Relaxed point defects in Ba3SrTi4O12 (I4mm)

Each is one defect in a periodic cell, named by the atoms that it adds and removes. Nearby atoms may have rearranged, and its site needn't be the most stable one. Unless it was free, the lattice is the bulk crystal's, which may come from another functional.

One O vacancy (Ba12O47Sr4Ti16, charge +2), loosely relaxed in r2SCAN:
79
Lattice="-7.9115 7.9115 0 7.9115 7.9115 0 0 7.9115 -8.1232" pbc="T T T"
Sr -3.948 11.901 -8.05
Ti 1.97 9.904 -6.413
O -1.969 11.862 -6.197
O -3.929 13.825 -6.19
O 3.977 13.822 -6.198
O 0.03 13.852 -6.175
O -1.949 15.824 -6.178
O 1.988 15.827 -6.15
O 5.968 15.822 -6.175
O 3.986 17.815 -6.164
O -1.983 19.767 -6.202
O 2.017 19.769 -6.166
O 0.03 21.769 -6.167
O 1.995 7.954 -6.081
O 0.088 9.866 -6.071
O 2.016 11.814 -6.119
Ti -2.017 13.842 -6.066
Ti 5.886 13.846 -6.074
O -3.973 17.802 -6.114
O 0.038 17.786 -6.14
Ti -2.01 9.883 -6.027
Ti -5.982 13.859 -6.024
Ti 1.929 13.871 -6.038
Ti -2.004 17.793 -6.039
Ti 1.935 17.807 -6.043
O -1.952 9.861 -4.181
O -5.942 13.855 -4.178
O -1.937 13.874 -4.192
O 1.964 13.868 -4.187
O 5.959 13.863 -4.198
O -1.942 17.771 -4.192
Ba -3.954 11.876 -4.091
Ba -0.025 11.877 -4.094
Ba 3.968 11.891 -4.105
Ba 7.886 11.879 -4.088
Ba -3.949 15.799 -4.091
Sr -0.049 15.799 -4.051
Ba 3.952 15.814 -4.083
O 1.967 17.78 -4.123
Sr -0.091 7.851 -4.049
O 1.987 7.961 -2.197
Ti -5.991 9.882 -2.16
O 0.088 9.861 -2.206
O 3.933 9.892 -2.164
O 2.008 11.816 -2.17
O 0.028 5.955 -2.128
O -1.937 7.906 -2.138
O -3.93 9.902 -2.095
O -5.904 11.859 -2.101
O -1.963 11.867 -2.111
O 5.937 11.861 -2.121
O -3.927 13.831 -2.103
O 3.978 13.828 -2.11
O 0.032 13.859 -2.124
O -1.94 15.825 -2.139
O 1.98 15.83 -2.118
O 0.033 17.782 -2.119
Ti -2.031 5.927 -1.997
Ti 1.936 5.93 -1.999
Ti -2.029 9.893 -1.998
Ti 5.877 9.895 -1.998
Ti -2.02 13.84 -2.002
Ti 1.939 13.836 -1.993
Ti 1.961 9.895 -1.82
Ba -0.034 3.975 -0.05
O -1.996 5.905 -0.127
O 2.012 5.911 -0.137
Ba -3.946 7.884 -0.053
O -5.904 9.914 -0.095
O -1.983 9.904 -0.136
O 5.909 9.911 -0.144
O -1.99 13.823 -0.127
O 2.016 13.806 -0.136
Ba -0.027 7.898 -0.026
Ba 3.958 7.897 -0.01
O 2.014 9.917 -0.029
Sr -3.934 11.922 -0.046
Ba -0.026 11.879 -0.012
Ba -0.03 15.804 -0.045

One Sr vacancy (Ba12O48Sr3Ti16, charge -2), loosely relaxed in r2SCAN:
79
Lattice="-7.9115 7.9115 0 7.9115 7.9115 0 0 7.9115 -8.1232" pbc="T T T"
Sr 3.932 11.877 -8.091
Sr 3.93 19.773 -8.093
O 0.021 9.924 -6.211
O -1.981 11.869 -6.199
O 2.026 11.861 -6.203
O -3.93 13.827 -6.192
O 3.988 13.819 -6.196
O 0.032 13.852 -6.187
O -5.88 15.821 -6.22
O -1.951 15.818 -6.192
O 2.003 15.821 -6.195
O 5.911 15.821 -6.216
O -3.929 17.813 -6.189
O 0.031 17.791 -6.184
O 3.989 17.824 -6.195
O -1.977 19.769 -6.197
O 2.024 19.779 -6.203
O 0.02 21.719 -6.211
Ti -2.019 13.843 -6.064
Ti 1.948 13.84 -6.062
Ti -2.023 17.816 -6.065
Ti 1.944 17.812 -6.063
Ti 1.895 9.85 -6.004
Ti -1.98 9.86 -6.008
Ti -6.012 13.896 -6.002
Ti 5.937 13.894 -6.007
O -1.994 9.914 -4.179
O 2.011 9.914 -4.174
O -5.901 13.822 -4.172
O 5.919 13.822 -4.178
O -1.931 13.875 -4.201
O 1.974 13.865 -4.198
O -1.931 17.771 -4.201
O 1.974 17.78 -4.2
Ba -0.004 3.993 -4.083
Ba -3.936 7.913 -4.074
Ba 3.916 7.908 -4.075
Ba -0.01 11.834 -4.088
Ba -3.965 11.878 -4.088
Ba 3.946 11.863 -4.087
Sr -0.02 15.824 -4.035
O -1.926 15.824 -2.154
O 0.027 5.9 -2.055
O -1.988 7.912 -2.067
O 2.025 7.91 -2.063
O -3.926 9.908 -2.112
O 0.025 9.921 -2.059
O 3.989 9.9 -2.119
O -5.898 11.857 -2.115
O -1.963 11.875 -2.125
O 2.013 11.873 -2.118
O 5.95 11.861 -2.126
O -3.922 13.833 -2.114
O 3.986 13.826 -2.11
O 0.035 13.865 -2.137
O 1.989 15.82 -2.14
O 0.035 17.781 -2.14
Ti -1.998 5.961 -2.009
Ti 1.904 5.968 -2.02
Ti -5.959 9.905 -1.989
Ti -1.995 9.857 -2.01
Ti 1.906 9.862 -2.019
Ti 5.883 9.902 -1.993
Ti -2.03 13.829 -1.995
Ti 1.95 13.835 -1.989
O -1.999 5.899 -0.132
O 2.029 5.894 -0.135
O -5.891 9.916 -0.133
O -2 9.922 -0.133
O 2.029 9.928 -0.137
O 5.925 9.912 -0.14
O -1.984 13.822 -0.14
O 2.016 13.817 -0.132
Ba -0.014 3.95 -0.02
Ba -3.965 7.911 -0.033
Ba -0.014 7.914 -0.042
Ba 3.957 7.913 -0.037
Ba 7.896 7.917 -0.009
Ba -0.011 11.867 -0.026

One Ti vacancy (Ba12O48Sr4Ti15, charge -4), loosely relaxed in r2SCAN:
79
Lattice="-7.9115 7.9115 0 7.9115 7.9115 0 0 7.9115 -8.1232" pbc="T T T"
Ba 0.066 7.99 -8.089
Ba 0.058 11.794 -8.073
Ba -4.042 15.91 -8.068
Sr 3.916 19.759 -8.101
Sr 3.824 11.746 -7.955
O -2.005 11.889 -6.19
O 2.016 12.055 -6.199
O -3.922 13.814 -6.183
O -0.002 13.882 -6.173
O 3.998 13.856 -6.181
O -5.954 15.654 -6.153
O -1.94 15.81 -6.178
O 1.987 15.847 -6.194
O 5.928 15.805 -6.176
O -3.771 17.838 -6.195
O 0.02 17.795 -6.186
O 3.937 17.825 -6.193
O -1.955 19.806 -6.187
O 2.011 19.762 -6.199
O -0.007 21.746 -6.173
O -0.169 9.864 -6.147
Ti -1.998 13.847 -6.051
Ti 1.947 13.841 -6.059
Ti -5.969 13.871 -6.053
Ti 1.975 17.801 -6.136
Ti -1.955 9.882 -6.049
Ti 5.913 13.844 -6.04
Ti -1.992 17.796 -6.049
Sr 0.107 8.039 -4.194
Ba 3.869 7.99 -4.167
O -1.963 9.859 -4.15
Ba 0.063 11.795 -4.166
Ba 3.872 11.785 -4.169
O -1.929 13.884 -4.193
O 1.952 13.89 -4.155
O 5.965 13.862 -4.18
O -1.921 17.764 -4.152
O 1.957 17.774 -4.191
Ba -3.962 11.87 -4.108
O -5.955 13.854 -4.147
Ba 3.944 15.821 -4.098
Ba -0.004 19.776 -4.109
Sr -0.009 15.823 -4.049
O 1.936 9.849 -3.883
O -3.918 9.898 -2.161
O -5.909 11.886 -2.164
O -1.948 11.877 -2.153
O 0.02 5.93 -2.11
O -1.948 7.901 -2.127
O 1.977 7.884 -2.069
Ti -5.957 9.894 -2.076
O -0.011 9.876 -2.067
Ti 1.939 9.88 -2.071
O 3.992 9.901 -2.07
O 2.006 11.89 -2.073
O 5.945 11.864 -2.135
O 3.981 13.833 -2.124
O -3.92 13.853 -2.144
O 0.03 13.867 -2.133
O -1.931 15.824 -2.147
O 1.979 15.81 -2.148
O 0.005 17.784 -2.149
Ti -2.031 5.93 -1.991
Ti 1.928 5.927 -2.018
Ti -2.014 9.894 -2.011
Ti 5.9 9.895 -2.006
Ti -2.031 13.84 -1.998
Ti 1.935 13.842 -2.011
O -5.881 9.946 -0.297
O -1.995 5.907 -0.131
O 2.02 5.902 -0.145
O -1.994 9.92 -0.145
O 5.914 9.915 -0.132
O -1.981 13.832 -0.143
O 2.013 13.818 -0.134
Ba -0.004 7.921 -0.035
Ba 3.944 7.91 -0.038
O 2.012 9.922 -0.049
Ba -0.008 11.858 -0.027

One interstitial O atom (Ba12O49Sr4Ti16, charge -2), loosely relaxed in r2SCAN:
81
Lattice="-7.9115 7.9115 0 7.9115 7.9115 0 0 7.9115 -8.1232" pbc="T T T"
Sr 3.855 11.867 -8.114
Sr 3.855 19.78 -8.119
O -5.9 15.823 -7.129
O 0.052 9.822 -6.186
O -1.999 11.874 -6.224
O 2.022 11.92 -6.217
O 4.003 13.839 -6.224
O -7.86 13.915 -6.187
O -3.969 13.928 -6.178
O -0.015 13.854 -6.208
O -1.927 15.824 -6.213
O 1.975 15.818 -6.214
O 5.936 15.823 -6.217
O -3.969 17.718 -6.178
O -0.015 17.788 -6.208
Ti 1.938 17.849 -6.15
O 4.004 17.803 -6.223
O 2.025 19.722 -6.214
O -2.002 19.772 -6.225
Ti 1.942 9.538 -6.079
Ti -2.017 9.883 -6.099
Ti 1.935 13.801 -6.134
Ti 5.89 13.848 -6.098
Ti -2.007 13.855 -6.079
Ti -5.975 14.198 -6.066
Ti -1.998 17.788 -6.079
O 1.826 7.919 -5.007
O -1.943 9.867 -4.231
Ba -3.987 11.871 -4.155
Ba 0.024 11.854 -4.158
Ba 3.922 11.866 -4.152
O -1.929 13.861 -4.221
O 1.95 13.883 -4.23
O 5.964 13.866 -4.231
O -1.937 17.785 -4.221
O 1.953 17.762 -4.231
Ba 0.02 19.789 -4.166
O 2.01 10.05 -4.06
O -5.901 13.691 -4.069
Sr 0.052 15.828 -4.099
Ba 3.905 15.821 -4.135
Sr -0.255 7.907 -3.99
Ba -3.834 15.819 -4.005
O -1.951 7.912 -2.159
O -3.917 9.915 -2.177
O -1.943 11.866 -2.174
O 5.967 11.87 -2.175
O 3.995 13.823 -2.177
O 0.019 13.854 -2.166
O -1.928 15.824 -2.156
O 0.018 17.795 -2.167
Ti 1.939 5.924 -2.133
O 0.008 5.954 -2.147
O 1.995 7.917 -2.126
O 0.007 9.871 -2.144
Ti 1.937 9.889 -2.147
O 4.013 9.923 -2.099
O -5.909 11.861 -2.133
O 2.004 11.88 -2.124
O -3.899 13.812 -2.105
O 1.982 15.826 -2.149
Ti -2.014 5.896 -2.023
Ti -5.962 9.9 -2.021
Ti -2.015 9.929 -2.023
Ti 5.901 9.925 -2.019
Ti -2.012 13.811 -2.018
Ti 1.953 13.823 -2.012
O -1.999 5.884 -0.161
Ba -3.83 7.908 -0.18
O -2.004 9.94 -0.162
O -5.866 10.031 -0.198
O 2.044 13.704 -0.194
Ba -0.129 15.822 -0.166
O 2.012 5.9 -0.146
Ba 0.034 7.913 -0.067
Ba 3.899 7.905 -0.065
O 2.017 9.919 -0.13
O 5.931 9.937 -0.147
O -1.978 13.796 -0.147
Ba 0.027 3.945 -0.034
Ba 0.03 11.872 -0.028

One interstitial O atom (Ba12O49Sr4Ti16, charge -1, atomic moments summing to 0.9 μB), loosely relaxed in r2SCAN:
81
Lattice="-7.9115 7.9115 0 7.9115 7.9115 0 0 7.9115 -8.1232" pbc="T T T"
O -5.914 15.822 -6.983
O 0.048 9.849 -6.186
O -1.995 11.873 -6.226
O 2.022 11.88 -6.224
O 0.002 13.849 -6.217
O 3.992 13.834 -6.228
O -7.862 13.886 -6.185
O -3.956 13.897 -6.187
O -1.924 15.823 -6.213
O 1.977 15.821 -6.221
O 5.944 15.823 -6.213
O -3.958 17.749 -6.187
O 0.001 17.797 -6.215
O 3.993 17.81 -6.228
O -1.994 19.773 -6.225
O 2.022 19.765 -6.224
Ti 1.94 9.722 -6.058
Ti -2.027 9.889 -6.099
Ti 1.933 13.814 -6.119
Ti 5.883 13.843 -6.099
Ti -2.003 13.852 -6.083
Ti -5.972 14.012 -6.052
Ti -2.001 17.79 -6.083
Ti 1.935 17.835 -6.126
O 1.838 7.918 -5.136
O -1.945 9.859 -4.231
O -1.926 13.871 -4.223
O 1.958 13.874 -4.235
O 5.966 13.875 -4.231
O -1.926 17.775 -4.223
O 1.956 17.772 -4.236
O 2.007 10.056 -4.102
Ba -3.973 11.858 -4.14
Ba 0.007 11.868 -4.144
Ba 3.938 11.874 -4.138
O -5.903 13.681 -4.111
Sr 0.043 15.823 -4.088
Ba 3.9 15.823 -4.132
Ba 0.009 19.777 -4.143
Sr -0.233 7.91 -4.001
Ba -3.844 15.823 -4.03
O 0.015 5.953 -2.157
O -1.948 7.912 -2.16
O 1.991 7.914 -2.173
O -3.922 9.909 -2.163
O 0.013 9.872 -2.154
O -1.949 11.865 -2.165
O 5.962 11.87 -2.165
O 3.991 13.827 -2.163
O 0.023 13.859 -2.162
O -1.928 15.823 -2.159
O 0.022 17.788 -2.161
Ti 1.936 5.919 -2.109
Ti 1.934 9.894 -2.117
O 4.008 9.915 -2.116
O -5.904 11.858 -2.126
O 2.008 11.88 -2.124
O -3.903 13.821 -2.118
O 1.984 15.825 -2.143
Ti -2.02 5.903 -2.022
Ti -5.968 9.899 -2.01
Ti -2.022 9.919 -2.022
Ti 5.893 9.918 -2.016
Ti -2.017 13.816 -2.016
Ti 1.946 13.826 -2.008
O -1.996 5.889 -0.161
O 2.013 5.904 -0.162
O -1.997 9.935 -0.161
O 2.013 9.918 -0.155
O -5.869 10.003 -0.179
O 2.043 13.733 -0.179
Ba -3.848 7.91 -0.149
Ba 0.027 7.91 -0.072
Ba 3.901 7.911 -0.068
O 5.926 9.929 -0.147
O -1.985 13.805 -0.148
Ba -0.12 15.822 -0.144
Ba 0.015 3.947 -0.042
Sr 3.875 3.961 -0.003
Ba 0.017 11.875 -0.043
Sr 3.874 11.859 -0.007

One interstitial Ba atom (Ba13O48Sr4Ti16, charge +2), loosely relaxed in r2SCAN:
81
Lattice="-7.9115 7.9115 0 7.9115 7.9115 0 0 7.9115 -8.1232" pbc="T T T"
Sr 3.933 11.846 -8.05
Ba -0.008 11.86 -8.117
Ba -3.976 15.824 -8.114
Ba -0.009 19.789 -8.117
Sr -3.978 11.886 -8.05
Ba -0.013 15.82 -7.897
O 0.052 9.991 -6.367
O 5.817 15.823 -6.419
O 0.053 21.65 -6.371
O -5.844 15.823 -6.335
O -3.953 9.935 -6.136
Ti -2.094 9.964 -6.125
Ti 2.004 9.952 -6.094
O -5.867 11.858 -6.148
O -2.007 11.87 -6.146
O 2.043 11.871 -6.147
Ti -5.908 13.778 -6.097
O -3.933 13.806 -6.14
O 0.015 13.843 -6.101
O 3.958 13.795 -6.137
Ti 5.817 13.764 -6.128
O -1.963 15.821 -6.106
O 1.986 15.821 -6.109
O -3.932 17.836 -6.14
O 0.015 17.799 -6.101
O -2.007 19.77 -6.148
Ti -2.017 13.848 -5.986
Ti 1.937 13.842 -5.983
Ti -2.017 17.795 -5.986
Ti 1.938 17.8 -5.984
Sr -0.074 7.905 -5.544
O -1.825 6.084 -4.289
O -1.827 9.735 -4.284
O 1.871 6.039 -4.242
O 1.871 9.782 -4.238
Ba -0.015 4.019 -4.062
Ba -3.901 7.908 -4.063
Ba 3.884 7.91 -4.055
Ba -0.014 11.804 -4.061
Ba -3.964 11.868 -4.056
Ba 3.95 11.863 -4.057
O 1.983 13.843 -4.137
O -1.963 13.851 -4.139
O -1.962 17.789 -4.141
O 1.983 17.798 -4.138
Sr -0.024 15.823 -4.035
Ba 0.029 7.91 -2.999
O -3.924 9.92 -2.111
O 3.967 9.925 -2.101
O -1.989 11.846 -2.122
O -5.877 11.872 -2.104
O 2.036 11.856 -2.102
O 5.924 11.88 -2.124
O -3.945 13.802 -2.1
O 0.022 13.844 -2.134
O 3.988 13.806 -2.108
O -1.958 15.817 -2.14
O 1.988 15.819 -2.143
O 0.022 17.795 -2.134
Ti -5.947 9.901 -2.008
Ti 5.89 9.914 -2.006
Ti -2.022 13.83 -2.006
Ti 1.963 13.838 -2.007
O 0.041 5.814 -1.863
O -2.079 7.903 -1.876
O 2.117 7.904 -1.867
O 0.041 10.007 -1.863
Ti 2.044 5.84 -1.822
Ti -2.077 5.861 -1.836
Ti -2.078 9.967 -1.841
Ti 2.045 9.985 -1.826
Ba -0.004 15.821 -0.331
O -5.848 9.952 -0.164
O 5.877 9.968 -0.156
O -2.037 13.763 -0.155
O 2.067 13.78 -0.163
O -2.055 5.846 -0.02
O 2.082 5.837 -0.007
Ba 3.948 7.911 -0.003
O -2.053 9.971 -0.023
O 2.081 9.981 -0.01

One interstitial Sr atom (Ba12O48Sr5Ti16, charge +2), loosely relaxed in r2SCAN:
81
Lattice="-7.9115 7.9115 0 7.9115 7.9115 0 0 7.9115 -8.1232" pbc="T T T"
Sr 3.923 11.838 -8.088
Sr -3.988 11.866 -8.09
Ba -0.024 15.81 -7.935
O 0.032 9.939 -6.414
O -5.884 15.825 -6.405
O 5.86 15.821 -6.449
O 0.029 21.68 -6.43
Ti -2.081 9.922 -6.157
O -2.01 11.855 -6.174
O 2.024 11.856 -6.174
Ti -5.93 13.771 -6.152
O -3.949 13.803 -6.168
O 3.96 13.796 -6.167
Ti 5.833 13.768 -6.165
O -3.948 17.823 -6.168
O 3.96 17.829 -6.167
O -2.009 19.769 -6.178
O 2.024 19.772 -6.177
Ti 1.98 9.916 -6.145
O 0.008 13.832 -6.137
O -1.975 15.812 -6.141
O 1.979 15.813 -6.149
O 0.009 17.789 -6.138
Ti -2.028 13.823 -6.02
Ti 1.929 13.821 -6.019
Ti -2.03 17.776 -6.021
Ti 1.928 17.776 -6.02
Sr -0.049 7.889 -5.411
O -1.794 6.11 -4.318
O 1.79 6.1 -4.298
O -1.797 9.686 -4.308
O 1.798 9.702 -4.284
O -1.973 13.84 -4.176
O 1.97 13.834 -4.174
O -1.973 17.777 -4.176
O 1.97 17.783 -4.176
Ba 3.861 7.896 -4.092
Ba -0.025 11.78 -4.097
Ba -3.977 11.853 -4.095
Ba 3.936 11.851 -4.096
Ba 7.887 11.926 -4.1
Sr -0.041 15.809 -4.058
Ba 4.006 15.806 -4.101
Sr 0.004 7.9 -2.913
O -3.934 9.898 -2.156
O -2 11.831 -2.161
O 2.006 11.832 -2.154
O -5.908 11.872 -2.161
O 5.914 11.871 -2.165
O 0.006 13.834 -2.163
O 3.979 13.802 -2.154
O -1.974 15.803 -2.17
O 1.971 15.805 -2.174
O 0.005 17.781 -2.167
O 3.941 9.9 -2.15
O -3.971 13.801 -2.149
Ti -5.964 9.893 -2.049
Ti 5.879 9.9 -2.042
Ti -2.035 13.826 -2.041
Ti 1.944 13.833 -2.048
Ti -2.077 5.863 -1.887
O 0.015 5.856 -1.929
Ti 2.012 5.852 -1.877
O -2.044 7.89 -1.944
O 2.045 7.889 -1.934
Ti -2.076 9.942 -1.892
O 0.014 9.939 -1.931
Ti 2.014 9.957 -1.883
Ba -0.02 15.815 -0.302
O -5.855 9.955 -0.206
O 5.856 9.96 -0.194
O -2.06 13.752 -0.191
O 2.061 13.758 -0.202
O -2.065 5.84 -0.063
O 2.063 5.828 -0.056
O -2.064 9.953 -0.066
O 2.062 9.966 -0.059
Ba -0.021 3.939 -0.036
Ba -3.981 7.901 -0.038
Ba 3.933 7.901 -0.04
Ba -0.021 11.853 -0.04

One interstitial Ti atom (Ba12O48Sr4Ti17, charge +4), loosely relaxed in r2SCAN:
81
Lattice="-7.9115 7.9115 0 7.9115 7.9115 0 0 7.9115 -8.1232" pbc="T T T"
Ba -0.016 11.849 -8.103
Sr -3.98 11.88 -8.086
O 2.139 13.688 -8.107
Ba 3.968 15.831 -8.104
Sr -3.882 19.701 -8.039
Ba -0.054 15.867 -7.805
Ti -5.976 13.855 -6.396
O 0.026 9.948 -6.312
O -5.942 15.824 -6.265
O 5.889 15.828 -6.32
O 0.018 21.782 -6.276
Ti -2.089 9.982 -6.164
O -2.031 11.9 -6.226
O -3.924 17.826 -6.206
O 3.937 17.873 -6.22
O -1.992 19.759 -6.211
Ti 1.989 9.926 -6.088
O -5.923 11.941 -6.068
O 2.034 11.871 -6.133
O 0.041 13.84 -6.109
Ti 1.954 13.821 -6.073
O 3.974 13.811 -6.13
Ti 5.867 13.816 -6.09
O -3.995 13.854 -6.066
O -1.983 15.826 -6.065
O 1.995 15.832 -6.117
O 0.007 17.821 -6.063
Ti -2.069 13.865 -5.995
Ti -2.017 17.822 -5.975
Ti 1.941 17.823 -5.996
Sr -0.168 8.066 -4.943
O -1.941 9.857 -4.305
O 6.029 13.881 -4.254
O 1.954 9.803 -4.25
O -1.953 13.831 -4.15
Ba 0.005 4.044 -4.089
Ba 3.862 7.903 -4.075
Ba -3.931 11.833 -4.102
Ba -0.009 11.812 -4.131
Ba 3.952 11.868 -4.087
O 1.977 13.853 -4.087
Ba 4.003 15.823 -4.13
Sr -0.045 15.85 -4.07
O -1.987 17.814 -4.132
O 2 17.783 -4.148
O 1.403 6.502 -3.711
Ti 0.354 7.553 -2.509
O -1.652 7.793 -2.265
O 0.116 9.56 -2.258
O -5.897 11.858 -2.162
O -3.948 13.796 -2.152
Ti 1.935 13.893 -2.186
O -1.957 15.802 -2.151
O -3.867 9.808 -2.141
O 3.939 9.889 -2.091
O -1.893 11.776 -2.142
O 1.955 11.851 -2.102
O 5.942 11.888 -2.099
O 0.02 13.857 -2.119
O 3.967 13.862 -2.099
O 1.965 15.798 -2.122
O 0.022 17.781 -2.149
Ti -5.971 9.858 -2.03
Ti -2.007 9.909 -2.021
Ti 5.906 9.91 -2.019
Ti -1.939 13.872 -2.026
Ti -2.101 5.874 -1.888
Ti 2.032 10.01 -1.89
Ti 2.167 5.741 -1.823
O 0.022 5.958 -1.697
O 1.954 7.882 -1.699
O -1.933 9.845 -0.174
O 5.89 9.942 -0.166
O -5.853 9.958 -0.195
O -2.035 13.774 -0.191
O -2.108 5.939 -0.054
O 1.981 10.022 -0.056
O 2.046 13.776 -0.092
Ba -0.031 15.857 -0.146
Ba -3.961 7.957 -0.02
Ba -0.048 11.859 -0.02

O in place of one Ba atom (Ba11O49Sr4Ti16, charge -2), loosely relaxed in r2SCAN:
80
Lattice="-7.9115 7.9115 0 7.9115 7.9115 0 0 7.9115 -8.1232" pbc="T T T"
Sr 3.89 11.874 -8.092
O 5.999 17.555 -8.063
Sr 3.882 19.815 -8.1
O 2.027 11.867 -6.172
O -3.915 13.823 -6.196
O 3.987 13.823 -6.209
O -5.889 15.824 -6.185
O -1.946 15.847 -6.182
O 2 15.827 -6.193
O 5.954 15.84 -6.187
O -3.911 17.841 -6.2
O 0.035 17.797 -6.175
O 3.996 17.825 -6.17
O -1.951 19.794 -6.185
O 2.029 19.786 -6.211
O 0.05 21.782 -6.196
Ti 1.89 9.928 -6.08
O -1.988 11.854 -6.079
Ti -1.975 13.757 -6.098
Ti 1.884 13.811 -6.102
Ti -5.955 13.87 -6.056
O 0.018 13.901 -6.13
Ti 5.896 13.862 -6.069
Ti -2.014 17.782 -6.078
Ti 1.957 17.786 -6.054
O 0.034 9.821 -6.039
Ti -1.979 9.886 -5.987
O -1.912 6.063 -4.242
O 2.011 9.876 -4.18
O -5.928 13.873 -4.2
O -1.939 13.878 -4.204
O 1.969 13.873 -4.207
O -1.93 17.776 -4.171
O 1.982 17.789 -4.204
O -1.948 9.84 -4.126
Ba -3.96 11.875 -4.078
Ba -0.003 11.878 -4.083
Ba 3.931 11.885 -4.131
Ba -3.951 15.828 -4.093
Sr -0.016 15.804 -4.057
Ba 3.938 15.82 -4.075
Ba 0.027 19.803 -4.12
Sr -0.011 7.912 -4.015
O 5.953 12 -2.486
O 0.043 6.026 -2.172
O -1.933 15.809 -2.157
O 0.042 17.717 -2.208
O -1.939 7.946 -2.112
O 2.018 7.927 -2.123
O -3.936 9.922 -2.076
O 0.055 9.874 -2.125
O 4.055 9.941 -2.054
Ti 5.958 9.985 -2.093
O -5.889 11.873 -2.129
O -1.948 11.866 -2.124
O 2.026 11.872 -2.116
O -3.932 13.826 -2.097
O 0.044 13.869 -2.134
O 3.986 13.851 -2.123
O 2.001 15.828 -2.123
Ti -1.965 5.879 -1.973
Ti -2.035 9.892 -1.985
Ti 1.951 9.881 -2.001
Ti -2.018 13.88 -2.005
Ti 1.973 13.863 -2.01
Ti 1.903 5.88 -1.936
Ti -6.015 9.944 -1.932
O -1.742 3.075 -0.504
O -2.012 5.897 -0.129
O 2.026 5.922 -0.105
O -5.891 9.902 -0.1
O -1.971 9.929 -0.103
O 2.027 9.923 -0.131
O -1.972 13.839 -0.137
O 2.039 13.817 -0.139
Ba -7.865 7.91 -0.031
Ba -3.944 7.908 -0.025
Ba -0.019 7.871 -0.03
Ba 3.932 7.904 -0.037
Ba -0.005 11.875 -0.036

O in place of one Ba atom (Ba11O49Sr4Ti16, charge -4), loosely relaxed in r2SCAN:
80
Lattice="-7.9115 7.9115 0 7.9115 7.9115 0 0 7.9115 -8.1232" pbc="T T T"
Sr -3.986 11.85 -8.075
O 5.865 13.772 -8.054
O -2.022 11.814 -6.216
O 1.972 11.828 -6.2
O -3.99 13.792 -6.215
O -0.014 13.823 -6.245
O 3.909 13.797 -6.204
O -1.985 15.798 -6.25
O 1.953 15.799 -6.222
O -3.967 17.781 -6.188
O 0.006 17.758 -6.209
O 3.944 17.789 -6.194
O -2.014 19.721 -6.206
O 1.986 19.733 -6.207
Ti 1.869 9.844 -6.097
Ti -1.992 9.866 -6.088
O -0.018 9.898 -6.114
Ti 1.967 13.811 -6.097
Ti -5.986 13.895 -6.093
Ti -1.996 13.854 -6.127
Ti 5.986 13.922 -6.1
O -5.909 15.791 -6.12
O 5.869 15.801 -6.112
Ti -2.057 17.812 -6.103
Ti 1.938 17.803 -6.063
O -0.012 21.686 -6.102
O -1.939 13.883 -4.356
O -1.974 9.838 -4.208
O 1.937 9.846 -4.207
O -5.98 13.841 -4.211
O 5.916 13.83 -4.187
O 1.925 13.857 -4.243
O -1.953 17.745 -4.24
O 1.927 17.743 -4.217
Sr -0.015 7.915 -4.056
Ba 3.925 11.852 -4.133
Sr -0.046 15.801 -4.144
Ba 3.919 15.808 -4.11
Ba -0.02 19.755 -4.117
Ba -3.927 11.919 -4.03
Ba -0.085 11.916 -4.043
Ba -3.927 15.751 -4.044
O -0.07 5.926 -2.168
O -1.983 7.845 -2.172
O 1.912 7.913 -2.158
O 3.941 9.883 -2.153
O 1.972 11.847 -2.151
O 5.901 11.847 -2.171
O 0.122 13.83 -2.185
O 3.928 13.81 -2.161
O 2.008 15.806 -2.187
O -1.978 15.948 -2.194
O -0.011 17.833 -2.178
Ti -1.972 5.944 -2.06
O 3.783 5.912 -2.089
O -3.989 9.848 -2.128
O 0.005 9.828 -2.149
O -2.004 11.689 -2.091
O -5.972 11.83 -2.137
Ti 2.003 5.862 -2.017
Ti -2.066 9.915 -2.012
Ti 1.939 9.867 -2.042
Ti 5.901 9.946 -1.954
Ti -6.046 9.796 -1.934
Ti 2.025 13.84 -1.941
Ti -0.996 14.834 -1.077
O -2.047 5.861 -0.18
O 2.003 9.906 -0.163
O 1.94 5.877 -0.121
Ba -0.023 7.89 -0.064
Ba 3.898 7.876 -0.058
O -2.019 9.849 -0.112
O -5.862 9.958 -0.111
O 5.794 9.983 -0.12
Ba -0.04 11.821 -0.05
Sr -3.896 11.946 -0.095
O 2.078 13.703 -0.109
O -0.023 15.771 -0.121
Ba -0.02 3.901 -0.031
Ba -4.018 7.907 -0.031
